Relaxed surfaces of RuIr2ZnGa2Ge2 (Pnn2)

Miller indices refer to the conventional cell with roughly a = 5.8 Å, b = 5.8 Å, c = 14.2 Å. A slab's termination, or an adsorbate's site, needn't be the most stable one. Unless it was free, the lattice is the bulk crystal's, which may come from another functional.

A (103) slab (24 Ga, 24 Ge, 24 Ir, 12 Ru and 12 Zn atoms), relaxed in r2SCAN with the first 40 atoms held:
96
Lattice="5.7806 0 0 0 22.5609 0 0 0 25.4003" pbc="T T F"
Ge 1.759 4.16 10.606
Ge 1.131 15.441 10.606
Ga 4.924 8.581 10.832
Ga 3.747 19.862 10.832
Ga 0.863 1.396 10.889
Ga 2.027 12.676 10.889
Ge 3.919 5.9 11.067
Ge 4.752 17.181 11.067
Zn 1.351 9.998 11.336
Zn 1.539 21.278 11.336
Ge 4.022 2.733 11.763
Ge 4.649 14.013 11.763
Ru 0 4.298 12.235
Ir 2.89 8.005 12.169
Ru 2.89 15.578 12.235
Ir 0 19.285 12.169
Ru 2.89 0.69 12.422
Ru 0 11.97 12.422
Ga 0.856 6.578 12.457
Ga 2.034 17.858 12.457
Ga 3.754 10.324 12.796
Ga 4.917 21.604 12.796
Ir 2.89 4.928 13.012
Ir 0 16.208 13.012
Ir 0 1.328 13.209
Ir 2.89 12.608 13.209
Ir 0 8.883 13.252
Ir 2.89 20.163 13.252
Ge 1.862 2.824 13.561
Ge 1.029 14.105 13.561
Zn 4.43 6.777 13.947
Zn 4.241 18.058 13.947
Ge 1.131 10.903 14.285
Ge 1.759 22.183 14.285
Ga 4.924 4.043 14.511
Ga 3.747 15.324 14.511
Ga 2.027 8.139 14.568
Ga 0.863 19.419 14.568
Ge 3.919 1.363 14.746
Ge 4.752 12.643 14.746
Ga 1.244 6.834 7.428
Ga 1.647 18.114 7.428
Ge 4.336 10.775 7.671
Ge 4.334 22.055 7.671
Zn 1.34 3.383 7.986
Zn 1.55 14.663 7.986
Ge 4 7.366 8.129
Ge 4.671 18.646 8.129
Ir 5.67 1.314 8.637
Ru 0.052 8.82 8.568
Ga 1.068 11.128 8.6
Ir 3.001 12.594 8.637
Ru 2.838 20.1 8.568
Ga 1.823 22.409 8.6
Ga 4.699 3.621 8.749
Ga 3.972 14.901 8.749
Ru 2.851 5.348 8.783
Ru 0.039 16.629 8.783
Ir 2.968 9.523 9.317
Ir 5.703 20.803 9.317
Ir 5.753 5.854 9.518
Ir 2.918 17.134 9.518
Ir 2.851 2.157 9.601
Ir 0.04 13.437 9.601
Ge 1.821 7.454 9.937
Ge 1.069 18.735 9.937
Zn 4.107 0.027 10.287
Zn 4.564 11.307 10.287
Zn 1.398 5.447 14.95
Zn 1.492 16.728 14.95
Ge 4.619 9.404 15.39
Ge 4.052 20.684 15.39
Ir 2.919 3.472 15.816
Ir 5.752 14.752 15.816
Ru 2.836 10.999 16.032
Ru 0.054 22.28 16.032
Ru 0.054 7.379 16.126
Ru 2.836 18.659 16.126
Ir 2.931 0.2 16.593
Ga 1.111 1.967 16.642
Ir 5.74 11.481 16.593
Ga 1.779 13.247 16.642
Ga 3.953 5.719 16.661
Ga 4.718 17 16.661
Ir 0.098 4.254 16.795
Ir 2.957 8.008 16.827
Ir 2.792 15.534 16.795
Ir 5.714 19.288 16.827
Ge 1.07 9.451 17.25
Ge 1.82 20.732 17.25
Zn 4.474 2.123 17.325
Zn 4.196 13.404 17.325
Ge 1.528 6.033 17.587
Ge 1.362 17.313 17.587
Ga 4.242 9.906 17.964
Ga 4.429 21.187 17.964

A (103) slab (24 Ga, 24 Ge, 24 Ir, 12 Ru and 12 Zn atoms), relaxed in r2SCAN with the first 38 atoms held:
96
Lattice="5.7806 0 0 0 22.5609 0 0 0 25.2303" pbc="T T F"
Ge 1.759 4.16 10.663
Ge 1.131 15.441 10.663
Ga 0.863 1.396 10.945
Ga 4.924 8.581 10.889
Ga 2.027 12.676 10.945
Ga 3.747 19.862 10.889
Ge 3.919 5.9 11.124
Ge 4.752 17.181 11.124
Zn 1.351 9.998 11.392
Zn 1.539 21.278 11.392
Ge 4.022 2.733 11.82
Ge 4.649 14.013 11.82
Ir 2.89 8.005 12.225
Ir 0 19.285 12.225
Ru 0 4.298 12.291
Ru 2.89 15.578 12.291
Ru 2.89 0.69 12.479
Ga 0.856 6.578 12.513
Ru 0 11.97 12.479
Ga 2.034 17.858 12.513
Ga 3.754 10.324 12.852
Ga 4.917 21.604 12.852
Ir 2.89 4.928 13.068
Ir 0 16.208 13.068
Ir 0 1.328 13.266
Ir 0 8.883 13.309
Ir 2.89 12.608 13.266
Ir 2.89 20.163 13.309
Ge 1.862 2.824 13.618
Ge 1.029 14.105 13.618
Zn 4.43 6.777 14.003
Zn 4.241 18.058 14.003
Ge 1.131 10.903 14.341
Ge 1.759 22.183 14.341
Ga 4.924 4.043 14.568
Ga 2.027 8.139 14.624
Ga 3.747 15.324 14.568
Ga 0.863 19.419 14.624
Ga 3.933 3.073 7.437
Ga 4.738 14.353 7.437
Ga 1.209 6.774 7.51
Ga 1.681 18.054 7.51
Ge 4.324 10.702 7.631
Ge 4.347 21.983 7.631
Zn 1.23 3.384 7.873
Zn 1.661 14.664 7.873
Ge 4.036 7.29 8.216
Ge 4.635 18.57 8.216
Ir 5.571 1.381 8.598
Ru 0.063 8.804 8.606
Ga 1.127 11.132 8.643
Ir 3.1 12.662 8.598
Ru 2.827 20.084 8.606
Ga 1.764 22.412 8.643
Ru 2.924 5.161 8.685
Ru 5.747 16.441 8.685
Ir 2.994 9.519 9.323
Ir 5.677 20.799 9.323
Ir 2.824 2.171 9.627
Ga 4.989 3.61 9.649
Ir 0.066 13.451 9.627
Ga 3.682 14.89 9.649
Ir 0.053 5.92 9.675
Ir 2.837 17.2 9.675
Ge 1.862 7.493 10.014
Ge 1.029 18.774 10.014
Zn 4.055 0.001 10.291
Zn 4.616 11.281 10.291
Ge 3.993 1.375 14.81
Ge 4.678 12.655 14.81
Zn 1.424 5.449 15.038
Zn 1.467 16.729 15.038
Ir 2.9 3.421 15.831
Ge 4.687 9.448 15.753
Ir 5.771 14.702 15.831
Ge 3.984 20.729 15.753
Ru 2.876 11.03 16.02
Ru 0.015 22.31 16.02
Ru 0.039 7.353 16.191
Ru 2.852 18.634 16.191
Ir 2.832 0.324 16.601
Ir 0.059 11.605 16.601
Ga 1.026 1.993 16.685
Ga 3.922 5.68 16.677
Ga 1.864 13.274 16.685
Ga 4.749 16.96 16.677
Ir 2.956 7.939 16.774
Ir 5.714 19.219 16.774
Ir 0.081 4.262 16.852
Ir 2.81 15.543 16.852
Ge 1.223 9.557 17.156
Ge 1.667 20.837 17.156
Zn 4.43 2.146 17.425
Zn 4.241 13.427 17.425
Ge 1.493 6.03 17.678
Ge 1.397 17.311 17.678

A (013) slab (24 Ga, 24 Ge, 24 Ir, 12 Ru and 12 Zn atoms), relaxed in r2SCAN with the first 38 atoms held:
96
Lattice="5.8416 0 0 0 22.4191 0 0 0 25.2879" pbc="T T F"
Ge 0.941 8.165 10.63
Ge 1.98 19.374 10.63
Zn 3.769 3.912 10.751
Zn 4.994 15.122 10.751
Ge 2.002 10.757 10.874
Ge 0.919 21.967 10.874
Ga 4.552 6.433 11.157
Ga 4.21 17.642 11.157
Ga 1.407 2.54 11.359
Ga 1.514 13.75 11.359
Ge 4.901 9.756 11.933
Ge 3.861 20.966 11.933
Ir 2.921 8.391 11.976
Ir 0 19.601 11.976
Ir 2.921 0.757 12.173
Ir 0 4.459 12.215
Ir 0 11.967 12.173
Ir 2.921 15.668 12.215
Zn 2.073 6.002 12.463
Zn 0.848 17.212 12.463
Ru 0 0.052 13.034
Ir 0 7.578 12.968
Ru 2.921 11.261 13.034
Ir 2.921 18.788 12.968
Ge 4.923 2.269 13.103
Ge 3.84 13.479 13.103
Ru 2.921 3.635 13.221
Ru 0 14.845 13.221
Ga 1.29 9.579 13.735
Ga 1.631 20.789 13.735
Ga 4.435 5.676 13.928
Ga 4.327 16.886 13.928
Ge 1.98 1.427 14.293
Ge 0.941 12.636 14.293
Zn 3.769 8.384 14.414
Zn 4.994 19.593 14.414
Ge 0.919 4.019 14.537
Ge 2.002 15.229 14.537
Ge 1.659 5.73 7.369
Ge 1.261 16.94 7.369
Ga 4.245 1.724 7.811
Ga 4.517 12.934 7.811
Ga 1.534 9.235 7.927
Ga 1.387 20.444 7.927
Zn 1.806 1.523 8.424
Ir 2.837 3.825 8.419
Ge 4.784 5.197 8.422
Zn 1.115 12.733 8.424
Ir 0.084 15.034 8.419
Ge 3.978 16.406 8.422
Ir 0.043 7.352 8.596
Ir 2.977 11.148 8.641
Ir 2.878 18.562 8.596
Ir 5.786 22.357 8.641
Ge 3.961 8.938 9.006
Ge 4.801 20.147 9.006
Ir 5.784 3.056 9.31
Ru 2.958 6.778 9.28
Ir 2.979 14.266 9.31
Ru 5.804 17.987 9.28
Ru 5.831 10.364 9.565
Ru 2.931 21.573 9.565
Ga 1.258 5.09 10.055
Ga 1.663 16.299 10.055
Ga 4.497 1.173 10.399
Ga 4.266 12.382 10.399
Ga 4.515 10.9 14.814
Ga 4.247 22.11 14.814
Ga 1.431 7.125 14.97
Ga 1.489 18.334 14.97
Ir 5.824 1.682 15.555
Ge 3.827 3.072 15.557
Ir 2.938 12.892 15.555
Ge 4.935 14.281 15.557
Ir 2.888 5.282 15.785
Ir 0.032 16.491 15.785
Ir 5.766 8.927 15.875
Ir 2.996 20.137 15.875
Ir 3.005 0.918 16.602
Zn 1.845 10.496 16.638
Ir 5.757 12.128 16.602
Zn 1.076 21.706 16.638
Ru 0.013 4.46 16.743
Ge 4.791 6.694 16.717
Ru 2.908 15.669 16.743
Ge 3.972 17.904 16.717
Ru 2.916 8.137 16.818
Ru 0.004 19.347 16.818
Ga 4.299 10.246 17.445
Ga 4.463 21.455 17.445
Ga 1.526 2.667 17.466
Ga 1.395 13.877 17.466
Ge 1.495 6.297 17.598
Ge 1.425 17.507 17.598
Zn 4.663 2.376 17.9
Zn 4.099 13.586 17.9

A (102) slab (24 Ga, 24 Ge, 24 Ir, 12 Ru and 12 Zn atoms), relaxed in r2SCAN with the first 44 atoms held:
96
Lattice="5.7806 0 0 0 18.395 0 0 0 28.7199" pbc="T T F"
Zn 4.241 2.556 11.386
Ga 0.863 4.014 11.722
Ir 2.89 10.745 11.654
Ga 3.754 13.143 11.805
Ir 2.89 15.464 11.753
Ge 1.029 17 11.799
Ga 0.856 9.404 12.222
Ge 4.022 5.498 12.311
Ru 0 7.126 12.46
Ir 0 11.822 12.54
Ga 3.747 18.385 12.486
Zn 1.539 1.479 12.696
Ir 2.89 7.899 13.096
Ge 1.131 14.008 13.148
Ge 4.752 15.805 13.252
Ru 2.89 3.628 13.366
Zn 4.43 9.898 13.642
Ir 0 18.087 13.91
Ir 0 4.411 14.009
Ga 2.027 11.356 13.978
Ga 4.917 2.09 14.061
Ge 1.862 5.948 14.055
Ga 2.034 16.747 14.478
Ge 4.649 12.841 14.567
Ga 4.924 7.332 14.742
Ru 2.89 14.469 14.716
Ir 2.89 0.77 14.796
Zn 1.351 8.821 14.952
Ge 1.759 2.955 15.404
Ir 0 15.241 15.352
Ge 3.919 4.753 15.508
Ru 0 10.971 15.622
Zn 4.241 17.24 15.898
Ga 0.863 0.303 16.234
Ir 2.89 7.035 16.167
Ga 3.754 9.433 16.317
Ir 2.89 11.753 16.265
Ge 1.029 13.29 16.311
Ga 0.856 5.694 16.734
Ge 4.022 1.788 16.823
Ru 0 3.416 16.972
Ga 3.747 14.675 16.998
Ir 0 8.112 17.052
Zn 1.539 16.163 17.208
Ga 1.247 8.637 7.251
Ga 1.211 13.115 7.56
Ge 3.968 9.492 7.856
Ru 0.149 10.83 8.076
Ir 0.336 15.427 8.243
Zn 1.369 5.443 8.466
Ir 2.95 11.715 8.704
Ge 1.224 17.549 8.756
Ge 4.446 1.529 8.898
Ru 2.893 7.514 8.863
Zn 4.747 13.4 8.86
Ga 4.694 5.754 9.112
Ir 5.725 3.503 9.497
Ir 5.769 8.051 9.461
Ga 2.207 14.55 9.546
Ge 1.806 9.75 9.592
Ga 1.949 2.168 9.85
Ge 4.644 16.546 9.929
Ru 2.982 18.318 10.173
Ir 2.871 4.541 10.309
Ga 4.905 10.976 10.256
Zn 1.233 12.436 10.437
Ir 0.078 0.557 10.717
Ge 1.713 6.689 10.862
Ge 3.952 8.42 10.999
Ru 5.778 14.697 11.142
Ir 2.869 4.155 17.558
Ge 1.197 10.37 17.671
Ge 4.71 12.1 17.79
Ru 2.942 18.307 17.953
Zn 4.261 6.322 18.174
Ir 5.776 14.332 18.381
Ir 0.033 0.556 18.506
Ga 1.985 7.702 18.455
Ge 1.742 2.28 18.702
Ga 4.832 16.675 18.69
Ge 4.65 9.095 19.03
Ga 5.039 4.191 19.206
Ir 2.847 15.361 19.215
Ru 2.921 10.85 19.319
Ga 1.801 13.128 19.591
Zn 1.634 5.313 19.723
Ge 1.522 17.321 19.71
Ir 0.058 11.332 19.813
Ge 3.986 1.258 19.928
Ru 0.025 7.202 20.051
Zn 4.238 13.353 20.157
Ir 3.118 3.398 20.457
Ir 3.044 8.042 20.604
Ge 1.053 9.346 20.842
Ga 3.87 5.748 21.035
Ga 4.217 10.166 21.428
